Relaxed structures from a DFT study of an adatom of Bi on free-standing monolayer 1T-ZrSe2

They can include metastable forms and reference structures, such as a clean host or a free molecule. Learned potentials proposed many of the starting structures, and made any amorphous part.

A slab (BiSe72Zr36, charge -1), relaxed in r2SCAN+rVV10:
109
Lattice="22.7573 0 0 -11.3786 19.7084 0 0 0 19" pbc="T T F"
Se 5.691 1.119 7.117
Se 9.481 1.117 7.073
Se 13.261 1.115 7.079
Se 17.025 1.138 7.068
Se 7.562 4.391 7.14
Se 11.355 4.401 7.09
Se 15.136 4.402 7.089
Se 18.907 4.398 7.068
Se -1.886 7.646 7.091
Se 1.901 7.637 7.137
Se 5.678 7.656 7.137
Se 9.459 7.679 7.135
Se 13.246 7.677 7.09
Se 17.045 7.669 7.079
Se -3.789 10.94 7.063
Se 0.014 10.934 7.073
Se 3.803 10.945 7.117
Se 15.153 10.942 7.072
Se 7.588 10.965 7.137
Se 11.358 10.966 7.139
Se -5.688 14.229 7.052
Se -1.882 14.227 7.055
Se 1.918 14.231 7.073
Se 5.717 14.246 7.137
Se 13.256 14.222 7.117
Se -7.59 17.522 7.077
Se -3.786 17.522 7.052
Se 0.011 17.522 7.064
Se 3.815 17.521 7.091
Se 0.011 4.323 7.206
Se 3.799 4.361 7.152
Se 9.503 14.24 7.152
Se 7.642 17.54 7.206
Se 1.828 1.061 7.251
Se 20.941 1.05 7.264
Se 11.375 17.598 7.251
Zr 11.36 0.001 8.63
Zr 18.852 0.104 8.614
Zr 20.716 3.333 8.614
Zr -5.698 9.872 8.63
Zr -1.893 9.857 8.638
Zr -7.568 13.14 8.638
Zr -3.782 13.135 8.617
Zr 0.004 13.138 8.634
Zr -5.669 16.414 8.628
Zr -1.886 16.419 8.617
Zr 1.897 16.422 8.638
Zr -3.784 19.695 8.639
Zr 15.118 0 8.658
Zr 2.005 3.296 8.713
Zr 5.732 3.278 8.743
Zr 9.484 3.289 8.675
Zr 13.236 3.298 8.658
Zr 16.976 3.339 8.689
Zr -3.819 6.618 8.658
Zr -0.013 6.56 8.702
Zr 3.799 6.595 8.737
Zr 7.589 6.573 8.714
Zr 11.365 6.579 8.688
Zr 15.142 6.598 8.658
Zr 1.891 9.854 8.665
Zr 5.692 9.854 8.693
Zr 9.483 9.852 8.714
Zr 13.274 9.853 8.674
Zr 3.792 13.146 8.665
Zr 7.568 13.124 8.737
Zr 11.407 13.108 8.742
Zr 9.528 16.326 8.713
Zr -9.448 16.399 8.67
Zr 5.693 16.442 8.702
Zr -7.546 19.693 8.67
Zr -11.303 19.666 8.984
Se 11.376 2.174 10.226
Se 15.136 2.198 10.24
Se 18.904 2.226 10.244
Se -1.949 5.495 10.232
Se 13.271 5.478 10.233
Se 17.044 5.504 10.24
Se -3.796 8.779 10.221
Se -0.008 8.767 10.233
Se 15.185 8.772 10.226
Se -5.663 12.043 10.2
Se -1.891 12.046 10.203
Se 1.893 12.047 10.221
Se -7.532 15.3 10.228
Se -3.771 15.317 10.186
Se 0.003 15.325 10.203
Se 3.783 15.334 10.233
Se -5.636 18.583 10.228
Se -1.881 18.593 10.2
Se 1.879 18.608 10.221
Se 5.647 18.65 10.232
Se 3.823 2.167 10.302
Se 7.612 2.156 10.263
Se 1.897 5.476 10.292
Se 5.7 5.474 10.286
Se 9.489 5.466 10.267
Se 3.784 8.775 10.275
Se 7.581 8.763 10.274
Se 11.391 8.76 10.267
Se 5.673 12.046 10.275
Se 9.489 12.038 10.286
Se 13.318 12.041 10.263
Se 7.586 15.33 10.292
Se 11.415 15.316 10.302
Se -9.25 18.481 10.328
Se -0.106 2.404 10.403
Se 9.245 18.6 10.404
Bi 22.328 0.249 11.948

A slab (BiSe72Zr36, charge -2, net moment 1 μB), relaxed in r2SCAN+rVV10:
109
Lattice="22.7573 0 0 -11.3786 19.7084 0 0 0 19" pbc="T T F"
Se 9.476 1.103 7.047
Se 13.277 1.097 7.04
Se 11.369 4.376 7.042
Se -1.895 7.642 7.028
Se 1.892 7.644 7.038
Se 5.693 7.656 7.047
Se 9.474 7.659 7.043
Se 13.264 7.659 7.033
Se 17.058 7.652 7.018
Se -3.799 10.946 7.002
Se -0.003 10.941 6.998
Se 3.795 10.947 7.022
Se 15.155 10.949 7.016
Se 7.587 10.952 7.035
Se -5.707 14.248 7.026
Se -1.906 14.236 7
Se 1.9 14.237 7.01
Se 5.695 14.245 7.041
Se -3.812 17.525 7.036
Se -0.001 17.523 7.023
Se 3.804 17.52 7.041
Se 5.684 1.114 7.084
Se 17.086 1.088 7.087
Se -0.002 4.335 7.113
Se 3.81 4.365 7.082
Se 7.568 4.369 7.082
Se 15.175 4.366 7.056
Se 18.949 4.356 7.062
Se 11.368 10.962 7.052
Se 13.251 14.24 7.06
Se 9.484 14.257 7.083
Se -7.622 17.538 7.101
Se 7.6 17.529 7.094
Se 20.947 1.031 7.24
Se 11.365 17.63 7.236
Se 1.803 1.042 7.273
Zr 1.96 3.319 8.648
Zr 9.485 3.285 8.627
Zr 13.263 3.284 8.615
Zr 20.791 3.282 8.637
Zr -0.014 6.561 8.628
Zr 3.793 6.589 8.63
Zr 7.587 6.572 8.627
Zr 11.375 6.57 8.615
Zr 15.164 6.571 8.599
Zr 18.958 6.575 8.61
Zr 9.477 9.848 8.612
Zr -1.906 9.851 8.571
Zr 1.888 9.851 8.577
Zr 5.69 9.858 8.597
Zr 13.271 9.852 8.596
Zr 17.056 9.852 8.571
Zr -3.802 13.133 8.571
Zr -0.006 13.136 8.565
Zr 3.788 13.137 8.588
Zr 7.579 13.142 8.617
Zr 15.168 13.139 8.606
Zr -5.705 16.416 8.627
Zr -1.904 16.418 8.578
Zr 1.892 16.42 8.59
Zr 5.691 16.424 8.633
Zr 13.24 16.383 8.639
Zr -3.78 19.697 8.626
Zr 0.001 19.706 8.597
Zr 3.79 19.7 8.618
Zr 3.845 0.025 8.651
Zr 18.958 -0.001 8.688
Zr 5.712 3.292 8.702
Zr 17.04 3.28 8.658
Zr 11.365 13.125 8.651
Zr 9.481 16.42 8.687
Zr 11.369 19.703 9.045
Se -1.901 12.041 10.136
Se 1.881 12.042 10.145
Se -0.01 15.315 10.148
Se 7.606 2.176 10.224
Se 11.378 2.175 10.182
Se 15.147 2.179 10.204
Se -1.927 5.521 10.204
Se 1.908 5.525 10.212
Se 5.691 5.498 10.222
Se 9.482 5.475 10.194
Se 13.272 5.474 10.181
Se 17.052 5.49 10.186
Se -3.799 8.777 10.154
Se -0.01 8.777 10.155
Se 3.781 8.782 10.176
Se 7.574 8.767 10.18
Se 11.376 8.759 10.181
Se 15.172 8.762 10.158
Se -5.678 12.031 10.153
Se 5.667 12.038 10.171
Se 9.463 12.03 10.198
Se 13.28 12.026 10.183
Se -7.56 15.281 10.205
Se -3.782 15.31 10.154
Se 3.769 15.314 10.165
Se 7.547 15.296 10.222
Se 11.377 15.29 10.249
Se -5.64 18.595 10.212
Se -1.883 18.591 10.174
Se 1.879 18.596 10.172
Se 5.641 18.595 10.222
Se 3.793 2.189 10.265
Se 18.929 2.208 10.252
Se -0.023 2.501 10.382
Se -9.227 18.444 10.381
Se 9.316 18.517 10.352
Bi 0.554 0.356 12.002

A slab (BiSe72Zr36, charge +2, net moment 1 μB), relaxed in HSE06:
109
Lattice="22.7534 0 0 -11.3767 19.705 0 0 0 19" pbc="T T F"
Se 1.939 1.106 7
Se 20.815 1.106 6.999
Se 0 4.387 7.014
Se -1.907 7.67 7.029
Se 1.908 7.67 7.029
Se -3.802 10.951 7.041
Se 0 10.96 7.028
Se 3.803 10.951 7.042
Se 9.492 14.136 7.01
Se 13.261 14.136 7.01
Se -5.697 14.238 7.042
Se -1.898 14.247 7.037
Se 1.899 14.246 7.037
Se 5.697 14.238 7.043
Se 11.376 17.502 6.996
Se 5.749 1.146 7.063
Se 9.486 1.119 7.115
Se 13.267 1.119 7.114
Se 17.004 1.145 7.062
Se 3.836 4.391 7.055
Se 7.607 4.384 7.119
Se 11.376 4.381 7.143
Se 15.146 4.384 7.118
Se 18.918 4.39 7.055
Se 9.491 7.643 7.115
Se 13.262 7.643 7.114
Se 5.713 7.656 7.074
Se 17.04 7.656 7.073
Se 7.597 10.921 7.07
Se 11.376 10.898 7.084
Se 15.156 10.921 7.069
Se -3.794 17.547 7.072
Se 0 17.543 7.074
Se 3.794 17.547 7.072
Se -7.623 17.564 7.095
Se 7.623 17.563 7.095
Zr 0 0.066 8.403
Zr 3.935 0.112 8.549
Zr 18.818 0.112 8.548
Zr 9.494 16.266 8.477
Zr 13.259 16.266 8.477
Zr -1.919 3.341 8.561
Zr 1.919 3.341 8.561
Zr -3.789 6.599 8.606
Zr 0 6.597 8.574
Zr 3.789 6.599 8.608
Zr -5.674 9.847 8.616
Zr 5.674 9.847 8.618
Zr -1.891 9.869 8.59
Zr 1.891 9.869 8.59
Zr 11.377 13.032 8.648
Zr -7.545 13.092 8.616
Zr -3.781 13.143 8.594
Zr 0 13.141 8.6
Zr 3.781 13.143 8.595
Zr 7.545 13.092 8.617
Zr -5.688 16.418 8.603
Zr -1.894 16.412 8.608
Zr 1.894 16.412 8.608
Zr 5.688 16.418 8.603
Zr 11.377 0.003 8.663
Zr 9.493 3.296 8.716
Zr 13.261 3.295 8.715
Zr 5.73 3.353 8.688
Zr 17.024 3.353 8.687
Zr 7.595 6.585 8.68
Zr 11.377 6.561 8.711
Zr 15.158 6.585 8.678
Zr 9.472 9.822 8.67
Zr 13.282 9.822 8.669
Zr -3.733 19.701 8.682
Zr 3.733 19.701 8.681
Se 0 2.158 10.09
Se -7.62 15.325 10.133
Se 7.62 15.325 10.134
Se 11.377 15.322 10.123
Se -9.491 18.561 10.136
Se 9.491 18.561 10.136
Se 3.768 2.196 10.169
Se 7.575 2.19 10.243
Se 15.179 2.191 10.242
Se 18.985 2.196 10.168
Se -1.881 5.469 10.151
Se 1.88 5.469 10.151
Se 5.661 5.5 10.227
Se 17.093 5.5 10.226
Se -3.775 8.767 10.175
Se 0 8.76 10.15
Se 3.774 8.767 10.176
Se 7.561 8.771 10.224
Se 11.377 8.768 10.244
Se 15.192 8.771 10.223
Se -5.675 12.049 10.18
Se -1.896 12.049 10.16
Se 1.896 12.049 10.16
Se 5.675 12.049 10.181
Se 9.468 12.043 10.203
Se 13.285 12.042 10.203
Se -3.806 15.33 10.168
Se 0 15.325 10.171
Se 3.806 15.33 10.168
Se -5.717 18.626 10.174
Se -1.893 18.589 10.223
Se 1.894 18.589 10.223
Se 5.717 18.627 10.173
Se 11.377 2.174 10.26
Se 9.47 5.485 10.265
Se 13.284 5.485 10.264
Bi 11.376 18.892 12.004

A slab (BiSe72Zr36, charge +1), relaxed in HSE06:
109
Lattice="22.7534 0 0 -11.3767 19.705 0 0 0 19" pbc="T T F"
Se -0.006 10.937 7.149
Se 1.897 14.232 7.148
Se 5.69 1.123 7.235
Se 9.472 1.11 7.211
Se 13.269 1.11 7.209
Se 17.052 1.124 7.231
Se 3.817 4.365 7.234
Se 7.578 4.374 7.244
Se 11.37 4.384 7.237
Se 15.164 4.375 7.242
Se 18.925 4.366 7.233
Se -1.904 7.639 7.187
Se 1.894 7.639 7.187
Se 5.697 7.648 7.21
Se 17.046 7.649 7.21
Se 9.483 7.654 7.236
Se 13.26 7.655 7.237
Se -3.809 10.939 7.168
Se 3.797 10.938 7.165
Se 7.595 10.937 7.209
Se 11.372 10.943 7.241
Se 15.147 10.937 7.211
Se -5.713 14.237 7.19
Se -1.91 14.232 7.151
Se 5.702 14.236 7.186
Se 9.499 14.207 7.232
Se 13.245 14.207 7.234
Se -3.815 17.525 7.189
Se -0.007 17.525 7.166
Se 3.804 17.525 7.185
Se 1.836 1.059 7.315
Se 20.908 1.059 7.314
Se -0.005 4.329 7.255
Se -7.631 17.536 7.257
Se 7.621 17.536 7.254
Se 11.372 17.577 7.315
Zr 17.063 9.85 8.747
Zr -1.899 9.856 8.718
Zr 1.888 9.855 8.718
Zr 5.679 9.85 8.744
Zr -3.792 13.134 8.721
Zr -0.006 13.133 8.703
Zr 3.781 13.134 8.717
Zr -1.898 16.411 8.718
Zr 1.887 16.411 8.715
Zr -0.005 19.698 8.745
Zr 3.849 0.049 8.762
Zr 18.894 0.049 8.757
Zr 1.967 3.306 8.76
Zr 5.733 3.309 8.844
Zr 9.49 3.283 8.801
Zr 13.253 3.283 8.798
Zr 17.01 3.309 8.842
Zr 20.777 3.307 8.758
Zr -3.798 6.592 8.775
Zr -0.005 6.573 8.766
Zr 3.787 6.592 8.776
Zr 7.588 6.578 8.799
Zr 11.371 6.565 8.817
Zr 15.155 6.577 8.798
Zr 9.469 9.836 8.797
Zr 13.273 9.835 8.799
Zr -7.567 13.117 8.777
Zr 7.556 13.118 8.774
Zr 11.372 13.077 8.84
Zr 9.492 16.339 8.759
Zr 13.252 16.34 8.762
Zr -5.689 16.414 8.769
Zr 5.679 16.414 8.764
Zr -3.772 19.688 8.777
Zr 3.762 19.688 8.773
Zr 11.372 19.703 8.973
Se 11.372 2.164 10.348
Se -1.914 5.501 10.333
Se 1.903 5.501 10.334
Se -3.784 8.777 10.314
Se -0.005 8.773 10.296
Se 3.774 8.778 10.313
Se 7.56 8.765 10.347
Se 15.182 8.764 10.348
Se -5.667 12.038 10.315
Se -1.893 12.043 10.277
Se 1.883 12.043 10.276
Se 5.656 12.038 10.312
Se -7.571 15.297 10.335
Se -3.782 15.314 10.298
Se -0.004 15.315 10.276
Se 3.771 15.314 10.294
Se 7.559 15.297 10.332
Se -5.662 18.604 10.335
Se -1.887 18.584 10.314
Se 1.878 18.584 10.311
Se 5.651 18.603 10.331
Se 3.794 2.191 10.379
Se 7.597 2.173 10.365
Se 15.145 2.172 10.362
Se 18.949 2.19 10.376
Se 5.679 5.494 10.364
Se 9.472 5.469 10.366
Se 13.27 5.469 10.365
Se 17.063 5.493 10.363
Se 11.371 8.757 10.365
Se 9.453 12.029 10.362
Se 13.288 12.029 10.364
Se 11.37 15.311 10.377
Se -0.006 2.439 10.489
Se -9.275 18.485 10.491
Se 9.261 18.483 10.489
Bi 22.743 0.002 11.852

A slab (BiSe72Zr36, charge +1), relaxed in HSE06:
109
Lattice="22.7534 0 0 -11.3767 19.705 0 0 0 19" pbc="T T F"
Se 0 4.368 7.037
Se 5.708 7.649 7.037
Se 17.046 7.649 7.037
Se -1.902 7.665 7.004
Se 1.902 7.665 7.004
Se 7.595 10.931 7.034
Se 11.377 10.91 7.047
Se 15.159 10.931 7.034
Se -3.801 10.963 7.007
Se 0 10.971 6.996
Se 3.801 10.963 7.007
Se 9.497 14.172 7.041
Se 13.256 14.172 7.041
Se -1.904 14.26 7.031
Se 1.904 14.26 7.031
Se 5.671 1.113 7.145
Se 9.463 1.092 7.122
Se 13.29 1.092 7.122
Se 17.082 1.113 7.145
Se 7.579 4.35 7.113
Se 15.174 4.35 7.113
Se 3.815 4.366 7.087
Se 11.377 4.353 7.112
Se 18.938 4.365 7.087
Se 9.487 7.629 7.064
Se 13.266 7.629 7.064
Se -5.702 14.261 7.057
Se 5.702 14.261 7.057
Se -3.82 17.542 7.11
Se 0 17.535 7.081
Se 3.82 17.542 7.11
Se -7.635 17.568 7.188
Se 7.635 17.568 7.188
Se 1.815 1.036 7.271
Se 20.938 1.036 7.271
Se 11.377 17.642 7.263
Zr -1.897 3.325 8.632
Zr 1.897 3.325 8.631
Zr -3.777 6.584 8.586
Zr 0 6.594 8.572
Zr 3.777 6.584 8.586
Zr 7.586 6.572 8.633
Zr 15.168 6.572 8.633
Zr -5.673 9.839 8.572
Zr 5.673 9.839 8.572
Zr 9.469 9.813 8.613
Zr 13.285 9.813 8.613
Zr -1.893 9.867 8.553
Zr 1.893 9.867 8.552
Zr 11.377 13.027 8.648
Zr -7.549 13.093 8.611
Zr -3.786 13.141 8.584
Zr 0 13.143 8.578
Zr 3.786 13.141 8.584
Zr 7.549 13.093 8.611
Zr 9.519 16.275 8.566
Zr 13.234 16.276 8.566
Zr -1.9 16.415 8.623
Zr 1.9 16.415 8.623
Zr 11.377 -0.001 8.659
Zr 3.859 0.096 8.695
Zr 18.894 0.096 8.695
Zr 5.707 3.331 8.722
Zr 9.485 3.283 8.691
Zr 13.268 3.283 8.691
Zr 17.047 3.331 8.723
Zr 11.377 6.551 8.657
Zr -5.706 16.413 8.675
Zr 5.706 16.413 8.675
Zr -3.766 19.692 8.713
Zr 3.766 19.692 8.714
Zr 0 0.096 9.055
Se -3.777 8.783 10.138
Se 0 8.785 10.121
Se 3.777 8.783 10.138
Se -1.892 12.042 10.135
Se 1.891 12.042 10.135
Se 11.377 2.177 10.243
Se -1.893 5.544 10.17
Se 1.893 5.544 10.169
Se 5.667 5.523 10.212
Se 9.472 5.488 10.221
Se 13.281 5.488 10.221
Se 17.086 5.522 10.213
Se 7.564 8.764 10.175
Se 11.377 8.755 10.186
Se 15.189 8.764 10.175
Se -5.67 12.026 10.157
Se 5.67 12.026 10.157
Se 9.465 12.004 10.181
Se 13.288 12.004 10.181
Se 11.377 15.245 10.198
Se -7.597 15.262 10.187
Se -3.787 15.304 10.188
Se 0 15.312 10.17
Se 3.787 15.304 10.189
Se 7.597 15.262 10.187
Se -1.885 18.586 10.233
Se 1.885 18.586 10.234
Se 3.783 2.229 10.271
Se 7.589 2.196 10.258
Se 15.164 2.196 10.258
Se 18.97 2.229 10.271
Se 0 2.479 10.311
Se -5.686 18.605 10.256
Se 5.687 18.605 10.257
Se -9.366 18.391 10.388
Se 9.366 18.391 10.388
Bi 11.377 19.107 12.004

A slab (BiSe72Zr36, net moment 1 μB), relaxed in HSE06:
109
Lattice="22.7534 0 0 -11.3767 19.705 0 0 0 19" pbc="T T F"
Se -0.001 4.374 7.046
Se -1.902 7.67 7.012
Se 1.901 7.67 7.012
Se 5.705 7.652 7.037
Se 17.048 7.652 7.038
Se 7.592 10.929 7.038
Se 11.377 10.906 7.048
Se 15.161 10.929 7.039
Se -3.799 10.963 7.019
Se 0 10.972 7.01
Se 3.799 10.964 7.019
Se 9.495 14.174 7.034
Se 13.258 14.174 7.034
Se -1.903 14.261 7.037
Se 1.903 14.261 7.038
Se 5.674 1.114 7.137
Se 9.465 1.092 7.117
Se 13.289 1.092 7.118
Se 17.081 1.114 7.14
Se 3.813 4.37 7.089
Se 7.581 4.353 7.111
Se 11.377 4.352 7.109
Se 15.173 4.353 7.113
Se 18.94 4.369 7.091
Se 9.486 7.631 7.057
Se 13.267 7.631 7.058
Se -5.7 14.261 7.058
Se 5.699 14.262 7.059
Se -3.817 17.542 7.113
Se 0 17.534 7.089
Se 3.818 17.542 7.115
Se -7.634 17.568 7.19
Se 7.632 17.569 7.191
Se 1.819 1.044 7.264
Se 20.933 1.044 7.267
Se 11.376 17.634 7.26
Zr -1.899 3.331 8.639
Zr 1.9 3.331 8.637
Zr -3.782 6.588 8.597
Zr 0 6.598 8.582
Zr 3.782 6.589 8.595
Zr 7.589 6.575 8.635
Zr 15.164 6.575 8.636
Zr -5.677 9.841 8.582
Zr 5.676 9.841 8.581
Zr 9.471 9.814 8.615
Zr 13.283 9.814 8.615
Zr -1.895 9.87 8.566
Zr 1.895 9.87 8.566
Zr 11.376 13.026 8.645
Zr -7.553 13.093 8.614
Zr -3.788 13.144 8.594
Zr 0 13.146 8.59
Zr 3.789 13.144 8.594
Zr 7.553 13.093 8.614
Zr 9.519 16.273 8.572
Zr 13.234 16.273 8.572
Zr -1.901 16.419 8.63
Zr 1.901 16.419 8.631
Zr 11.377 0.004 8.664
Zr 3.864 0.101 8.693
Zr 18.891 0.101 8.697
Zr 5.708 3.335 8.716
Zr 9.486 3.289 8.687
Zr 13.268 3.289 8.688
Zr 17.045 3.335 8.719
Zr 11.377 6.554 8.654
Zr -5.708 16.418 8.674
Zr 5.708 16.418 8.676
Zr -3.764 19.697 8.713
Zr 3.765 19.698 8.714
Zr 0.003 0.099 9.041
Se -3.779 8.787 10.149
Se 0 8.788 10.133
Se 3.779 8.786 10.148
Se 11.376 2.185 10.242
Se -1.893 5.546 10.182
Se 1.894 5.545 10.181
Se 5.669 5.523 10.22
Se 9.474 5.49 10.227
Se 13.279 5.49 10.227
Se 17.084 5.524 10.222
Se 7.566 8.768 10.178
Se 11.376 8.757 10.187
Se 15.187 8.768 10.179
Se -5.673 12.03 10.168
Se -1.893 12.047 10.15
Se 1.893 12.047 10.15
Se 5.673 12.029 10.169
Se 9.467 12.006 10.188
Se 13.286 12.006 10.188
Se 11.377 15.245 10.2
Se -7.597 15.265 10.189
Se -3.79 15.312 10.194
Se -0.001 15.32 10.179
Se 3.789 15.311 10.195
Se 7.598 15.264 10.19
Se -1.887 18.593 10.241
Se 1.886 18.593 10.242
Se 3.787 2.236 10.27
Se 7.589 2.203 10.255
Se 15.164 2.203 10.257
Se 18.967 2.237 10.273
Se 0.001 2.474 10.309
Se -5.687 18.612 10.261
Se 5.687 18.611 10.263
Se -9.364 18.396 10.381
Se 9.365 18.395 10.382
Bi 11.378 19.106 11.99

A slab (BiSe72Zr36, charge +2, net moment 1 μB), relaxed in rev-vdW-DF2:
109
Lattice="22.6628 0 0 -11.3314 19.6266 0 0 0 19" pbc="T T F"
Se 1.916 1.114 7.004
Se 20.747 1.113 7.005
Se 0 4.362 7.031
Se -1.902 7.629 7.038
Se 1.903 7.629 7.039
Se -3.793 10.895 7.045
Se 0 10.905 7.024
Se 3.794 10.895 7.046
Se 9.46 14.065 7.031
Se 13.203 14.065 7.031
Se -5.683 14.171 7.041
Se -1.893 14.182 7.022
Se 1.894 14.182 7.022
Se 5.683 14.171 7.042
Se 11.332 17.428 7.011
Se 5.726 1.149 7.057
Se 9.448 1.119 7.109
Se 13.216 1.119 7.109
Se 16.938 1.149 7.058
Se 3.817 4.373 7.07
Se 7.577 4.37 7.134
Se 15.087 4.37 7.134
Se 18.847 4.373 7.07
Se 5.696 7.62 7.093
Se 9.456 7.611 7.144
Se 13.208 7.611 7.144
Se 16.967 7.62 7.092
Se 11.332 10.85 7.12
Se 7.575 10.868 7.093
Se 15.088 10.868 7.092
Se -7.599 17.484 7.089
Se -3.782 17.477 7.057
Se 0 17.475 7.056
Se 3.783 17.477 7.057
Se 7.6 17.483 7.09
Se 11.332 4.369 7.157
Zr 0.001 0.041 8.437
Zr 9.455 16.188 8.511
Zr 13.208 16.188 8.511
Zr 3.905 0.103 8.552
Zr 18.758 0.103 8.552
Zr -1.914 3.317 8.606
Zr 1.914 3.317 8.606
Zr -3.772 6.567 8.643
Zr 0 6.558 8.603
Zr 3.773 6.567 8.643
Zr -1.881 9.823 8.612
Zr 1.881 9.823 8.612
Zr -3.764 13.086 8.605
Zr 0 13.084 8.607
Zr 3.764 13.086 8.606
Zr -5.661 16.349 8.615
Zr -1.886 16.345 8.607
Zr 1.886 16.344 8.608
Zr 5.662 16.349 8.615
Zr 11.332 0.002 8.674
Zr 5.702 3.332 8.719
Zr 9.453 3.277 8.742
Zr 13.21 3.277 8.742
Zr 16.962 3.332 8.72
Zr 7.564 6.553 8.727
Zr 15.099 6.553 8.726
Zr -5.649 9.802 8.654
Zr 5.649 9.802 8.655
Zr 9.434 9.777 8.726
Zr 13.229 9.777 8.725
Zr -7.511 13.033 8.654
Zr 7.511 13.033 8.655
Zr 11.332 12.976 8.71
Zr -3.724 19.62 8.694
Zr 3.725 19.62 8.695
Zr 11.332 6.529 8.761
Se 0 2.151 10.161
Se 3.757 2.171 10.22
Se 18.907 2.171 10.22
Se -1.872 5.446 10.211
Se 1.872 5.446 10.211
Se -3.753 8.732 10.229
Se 0 8.724 10.196
Se 3.754 8.732 10.229
Se -5.641 12.003 10.231
Se -1.885 12.003 10.194
Se 1.885 12.003 10.195
Se 5.642 12.003 10.231
Se -7.582 15.268 10.182
Se -3.785 15.268 10.197
Se 0 15.263 10.193
Se 3.786 15.268 10.198
Se 7.582 15.268 10.183
Se 11.332 15.271 10.187
Se -9.417 18.482 10.18
Se -5.695 18.547 10.202
Se -1.886 18.506 10.25
Se 5.695 18.547 10.203
Se 9.417 18.482 10.18
Se 7.545 2.169 10.287
Se 11.332 2.151 10.303
Se 15.118 2.169 10.288
Se 5.633 5.469 10.285
Se 9.431 5.45 10.327
Se 13.233 5.45 10.327
Se 17.03 5.469 10.285
Se 7.524 8.732 10.292
Se 11.332 8.726 10.319
Se 15.139 8.732 10.291
Se 9.423 11.995 10.274
Se 13.241 11.995 10.274
Se 1.886 18.506 10.25
Bi 11.332 19.04 11.996

A slab (BiSe72Zr36, charge +1), relaxed in rev-vdW-DF2:
109
Lattice="22.6628 0 0 -11.3314 19.6266 0 0 0 19" pbc="T T F"
Se -3.798 10.892 7.145
Se -0.003 10.894 7.115
Se 3.795 10.894 7.137
Se -1.9 14.182 7.119
Se 1.896 14.183 7.117
Se 0 17.47 7.147
Se 5.681 1.131 7.215
Se 9.443 1.116 7.207
Se 13.222 1.117 7.211
Se 16.982 1.132 7.224
Se -0.003 4.312 7.227
Se 3.819 4.353 7.212
Se 7.56 4.362 7.24
Se 11.334 4.374 7.248
Se 18.842 4.353 7.224
Se -1.898 7.604 7.166
Se 1.893 7.605 7.16
Se 5.688 7.618 7.196
Se 9.458 7.624 7.24
Se 13.21 7.624 7.247
Se 16.975 7.617 7.209
Se 7.578 10.892 7.197
Se 11.333 10.898 7.24
Se 15.086 10.891 7.205
Se 9.47 14.142 7.212
Se 13.193 14.141 7.215
Se -5.694 14.183 7.167
Se 5.692 14.186 7.162
Se -7.597 17.471 7.229
Se -3.798 17.466 7.167
Se 3.797 17.469 7.169
Se 7.596 17.474 7.23
Se 1.83 1.057 7.278
Se 20.83 1.058 7.282
Se 15.106 4.363 7.252
Se 11.331 17.513 7.279
Zr 3.846 0.057 8.749
Zr 1.97 3.303 8.748
Zr -1.886 9.819 8.708
Zr 1.885 9.819 8.702
Zr 5.662 9.815 8.75
Zr -3.771 13.084 8.71
Zr 0 13.085 8.688
Zr 3.77 13.084 8.704
Zr 9.456 16.266 8.749
Zr 13.204 16.266 8.749
Zr -1.886 16.35 8.711
Zr 1.884 16.35 8.71
Zr 18.817 0.055 8.757
Zr 9.458 3.274 8.826
Zr 13.206 3.274 8.832
Zr 20.694 3.303 8.756
Zr 0 6.548 8.763
Zr -3.779 6.571 8.787
Zr 3.779 6.572 8.774
Zr 7.564 6.554 8.818
Zr 15.1 6.553 8.831
Zr -5.663 9.814 8.761
Zr 9.437 9.798 8.819
Zr 13.226 9.798 8.825
Zr -7.529 13.066 8.783
Zr 7.529 13.067 8.776
Zr -5.664 16.353 8.767
Zr 5.661 16.353 8.766
Zr -3.749 19.614 8.783
Zr 0.001 19.624 8.763
Zr 3.75 19.614 8.79
Zr 0 0.001 8.927
Zr 5.715 3.3 8.858
Zr 16.949 3.299 8.872
Zr 11.331 6.542 8.852
Zr 11.331 13.025 8.857
Se 0.002 8.743 10.306
Se -3.753 8.752 10.342
Se 3.754 8.75 10.332
Se -5.632 12.002 10.341
Se -1.878 12 10.286
Se 1.879 11.999 10.282
Se 5.63 11.999 10.333
Se -3.761 15.256 10.311
Se 0 15.252 10.287
Se 3.761 15.253 10.308
Se -1.879 18.503 10.343
Se 1.876 18.501 10.345
Se 3.774 2.181 10.398
Se 7.566 2.162 10.401
Se 11.329 2.152 10.395
Se 15.094 2.159 10.41
Se 18.891 2.178 10.408
Se -1.893 5.48 10.358
Se 1.898 5.479 10.351
Se 5.654 5.477 10.395
Se 9.434 5.451 10.414
Se 13.224 5.45 10.421
Se 17.009 5.476 10.409
Se 7.527 8.738 10.384
Se 11.329 8.731 10.414
Se 15.132 8.739 10.394
Se 9.416 11.991 10.396
Se 13.243 11.993 10.4
Se -7.537 15.245 10.356
Se 7.536 15.243 10.353
Se 11.33 15.267 10.398
Se -5.641 18.531 10.356
Se 5.641 18.527 10.361
Se 0.003 2.426 10.496
Se -9.232 18.413 10.494
Se 9.234 18.411 10.497
Bi -11.329 19.623 11.885
